Relaxed structures: Pnma SnS(100) on P63/mmc MoTe2(0001)

5 cells of SnS(100) on 8 of MoTe2(0001), with [01-2] along [5-4-10]; the film is strained by +4.1% and −4.5% in the plane and +0.5% along its normal. The learned potential PET-MAD placed the film on the substrate, for up to three pairs of terminations. DFT then relaxed up to 6 Å on each side of the interface, with the rest of the substrate held and the rest of the film rigid, and the same atoms of each slab alone.

The interface (32 Mo, 40 S, 40 Sn and 64 Te atoms), relaxed in r2SCAN+rVV10:
176
Lattice="-1.7729 9.2123 0 -8.8645 -3.0708 0 0 0 61.44" pbc="T T F"
Te -7.097 -2.047 6.756
Te -8.87 1.024 6.756
Te -5.324 1.024 6.756
Te -1.778 1.024 6.756
Te -7.097 4.094 6.756
Te -3.551 4.094 6.756
Te -5.324 7.165 6.756
Te -1.778 7.165 6.756
Mo -8.871 -1.023 8.545
Mo -5.326 -1.023 8.545
Mo -7.099 2.048 8.545
Mo -3.553 2.048 8.545
Mo -8.871 5.119 8.545
Mo -5.326 5.119 8.545
Mo -1.78 5.119 8.545
Mo -3.553 8.19 8.545
Te -7.098 -2.047 10.339
Te -8.87 1.024 10.339
Te -5.325 1.024 10.339
Te -1.779 1.024 10.339
Te -7.098 4.094 10.339
Te -3.552 4.094 10.339
Te -5.325 7.165 10.339
Te -1.779 7.165 10.339
Te -8.865 -1.024 13.817
Te -5.319 -1.024 13.817
Te -7.092 2.047 13.817
Te -3.546 2.047 13.817
Te -8.865 5.118 13.817
Te -5.319 5.118 13.817
Te -1.773 5.118 13.817
Te -3.546 8.189 13.817
Mo -7.092 -2.047 15.612
Mo -8.865 1.024 15.612
Mo -5.319 1.024 15.612
Mo -1.773 1.024 15.612
Mo -7.092 4.094 15.612
Mo -3.546 4.094 15.612
Mo -5.319 7.165 15.612
Mo -1.773 7.165 15.612
Te -8.865 -1.024 17.407
Te -5.319 -1.024 17.407
Te -7.092 2.047 17.407
Te -3.546 2.047 17.407
Te -8.865 5.118 17.407
Te -5.319 5.118 17.407
Te -1.773 5.118 17.407
Te -3.546 8.189 17.407
Te -7.092 -2.047 20.936
Te -8.865 1.024 20.936
Te -5.319 1.024 20.936
Te -1.773 1.024 20.936
Te -7.092 4.094 20.936
Te -3.546 4.094 20.936
Te -5.319 7.165 20.936
Te -1.773 7.165 20.936
Mo -8.865 -1.024 22.732
Mo -5.319 -1.024 22.732
Mo -7.092 2.047 22.732
Mo -3.546 2.047 22.732
Mo -8.865 5.118 22.732
Mo -5.319 5.118 22.732
Mo -1.773 5.118 22.732
Mo -3.546 8.189 22.732
Te -7.092 -2.047 24.527
Te -8.865 1.024 24.527
Te -5.319 1.024 24.527
Te -1.773 1.024 24.527
Te -7.092 4.094 24.527
Te -3.546 4.094 24.527
Te -5.319 7.165 24.527
Te -1.773 7.165 24.527
Te -8.887 -1.03 28.024
Te -5.343 -1.026 28.028
Te -7.121 2.039 28.016
Te -3.571 2.036 28.017
Te -8.898 5.117 28.018
Te -5.351 5.119 28.017
Te -1.804 5.117 28.018
Te -3.575 8.187 28.024
Mo -7.114 -2.053 29.82
Mo -8.896 1.021 29.811
Mo -5.348 1.026 29.817
Mo -1.798 1.02 29.818
Mo -7.128 4.087 29.803
Mo -3.58 4.083 29.802
Mo -5.344 7.166 29.823
Mo -1.806 7.167 29.817
Te -8.883 -1.027 31.612
Te -5.345 -1.02 31.617
Te -7.13 2.048 31.601
Te -3.568 2.045 31.61
Te -8.89 5.107 31.607
Te -5.353 5.1 31.589
Te -1.818 5.11 31.588
Te -3.572 8.192 31.621
Sn -1.632 1.091 34.888
Sn -5.495 1.735 34.911
Sn -9.369 2.377 34.921
Sn -4.423 6.051 34.916
Sn -8.361 6.633 34.9
S -2.747 4.025 35.24
S -6.666 4.623 35.249
S -3.851 -0.313 35.267
S -7.723 0.328 35.25
S -1.725 8.286 35.26
S -1.355 1.55 37.446
S -6.33 -2.144 37.467
S -5.243 2.175 37.47
S -9.146 2.786 37.49
S -4.195 6.459 37.488
Sn -4.08 -0.75 37.843
Sn -7.971 -0.128 37.823
Sn -2.991 3.57 37.817
Sn -6.894 4.187 37.833
Sn -1.943 7.861 37.845
Sn -1.883 0.015 40.488
Sn -5.783 0.629 40.488
Sn -9.684 1.244 40.488
Sn -4.72 4.928 40.488
Sn -8.62 5.543 40.488
S -8.495 -1.672 40.849
S -3.531 2.013 40.849
S -7.431 2.627 40.849
S -2.467 6.312 40.849
S -6.367 6.926 40.849
S -2.113 -0.44 43.079
S -6.013 0.174 43.079
S -1.049 3.859 43.079
S -4.949 4.474 43.079
S -8.85 5.088 43.079
Sn -8.269 -1.211 43.437
Sn -3.305 2.474 43.437
Sn -7.206 3.088 43.437
Sn -2.241 6.773 43.437
Sn -6.142 7.387 43.437
Sn -1.649 1.123 46.095
Sn -5.55 1.737 46.095
Sn -9.45 2.352 46.095
Sn -4.486 6.036 46.095
Sn -8.386 6.651 46.095
S -3.901 -0.257 46.463
S -7.801 0.357 46.463
S -2.837 4.042 46.463
S -6.737 4.656 46.463
S -1.773 8.341 46.463
S -6.386 -2.096 48.68
S -1.422 1.589 48.68
S -5.322 2.203 48.68
S -9.222 2.817 48.68
S -4.258 6.502 48.68
Sn -4.132 -0.716 49.051
Sn -8.032 -0.102 49.051
Sn -3.068 3.583 49.051
Sn -6.968 4.198 49.051
Sn -2.004 7.883 49.051
Sn -1.985 -0.031 51.738
Sn -5.886 0.583 51.738
Sn -0.921 4.268 51.738
Sn -4.822 4.882 51.738
Sn -8.722 5.497 51.738
S -8.601 -1.707 52.108
S -3.637 1.978 52.108
S -7.538 2.592 52.108
S -2.573 6.277 52.108
S -6.474 6.891 52.108
S -2.235 -0.494 54.282
S -6.136 0.12 54.282
S -1.171 3.805 54.282
S -5.072 4.419 54.282
S -8.972 5.033 54.282
Sn -8.37 -1.284 54.67
Sn -3.406 2.401 54.67
Sn -7.306 3.015 54.67
Sn -2.342 6.7 54.67
Sn -6.242 7.314 54.67

The strained slab of Pnma SnS(100) alone (40 S and 40 Sn atoms), relaxed in r2SCAN+rVV10:
80
Lattice="-1.7729 9.2123 0 -8.8645 -3.0708 0 0 0 33.6" pbc="T T F"
Sn -1.602 1.127 6.908
Sn -5.502 1.741 6.91
Sn -9.403 2.355 6.908
Sn -4.439 6.038 6.91
Sn -8.34 6.654 6.909
S -3.827 -0.268 7.304
S -7.728 0.346 7.303
S -2.763 4.03 7.304
S -6.665 4.645 7.304
S -1.7 8.33 7.303
S -6.321 -2.124 9.46
S -1.357 1.561 9.46
S -5.257 2.174 9.461
S -9.157 2.789 9.46
S -4.194 6.474 9.461
Sn -4.072 -0.735 9.858
Sn -7.972 -0.121 9.857
Sn -3.008 3.564 9.858
Sn -6.908 4.178 9.858
Sn -1.944 7.863 9.857
Sn -1.911 -0.035 12.524
Sn -5.811 0.579 12.524
Sn -0.847 4.264 12.524
Sn -4.747 4.878 12.524
Sn -8.648 5.492 12.524
S -8.523 -1.723 12.884
S -3.558 1.962 12.884
S -7.459 2.576 12.884
S -2.495 6.261 12.884
S -6.395 6.875 12.884
S -2.14 -0.49 15.114
S -6.041 0.124 15.114
S -1.077 3.809 15.114
S -4.977 4.423 15.114
S -8.877 5.037 15.114
Sn -8.297 -1.262 15.472
Sn -3.333 2.423 15.472
Sn -7.233 3.038 15.472
Sn -2.269 6.722 15.472
Sn -6.17 7.337 15.472
Sn -1.677 1.072 18.131
Sn -5.577 1.687 18.131
Sn -9.478 2.301 18.131
Sn -4.513 5.986 18.131
Sn -8.414 6.6 18.131
S -3.928 -0.308 18.498
S -7.829 0.306 18.498
S -2.864 3.991 18.498
S -6.765 4.605 18.498
S -1.801 8.29 18.498
S -6.413 -2.147 20.716
S -1.449 1.538 20.716
S -5.35 2.152 20.716
S -9.25 2.766 20.716
S -4.286 6.451 20.716
Sn -4.159 -0.766 21.086
Sn -8.06 -0.152 21.086
Sn -3.095 3.533 21.086
Sn -6.996 4.147 21.086
Sn -2.032 7.832 21.086
Sn -2.013 -0.082 23.773
Sn -5.913 0.533 23.773
Sn -0.949 4.218 23.773
Sn -4.849 4.832 23.773
Sn -8.75 5.446 23.773
S -8.629 -1.758 24.144
S -3.665 1.927 24.144
S -7.565 2.541 24.144
S -2.601 6.226 24.144
S -6.501 6.84 24.144
S -2.263 -0.545 26.318
S -6.163 0.069 26.318
S -1.199 3.754 26.318
S -5.099 4.368 26.318
S -9 4.982 26.318
Sn -8.398 -1.334 26.706
Sn -3.433 2.351 26.706
Sn -7.334 2.965 26.706
Sn -2.37 6.65 26.706
Sn -6.27 7.264 26.706
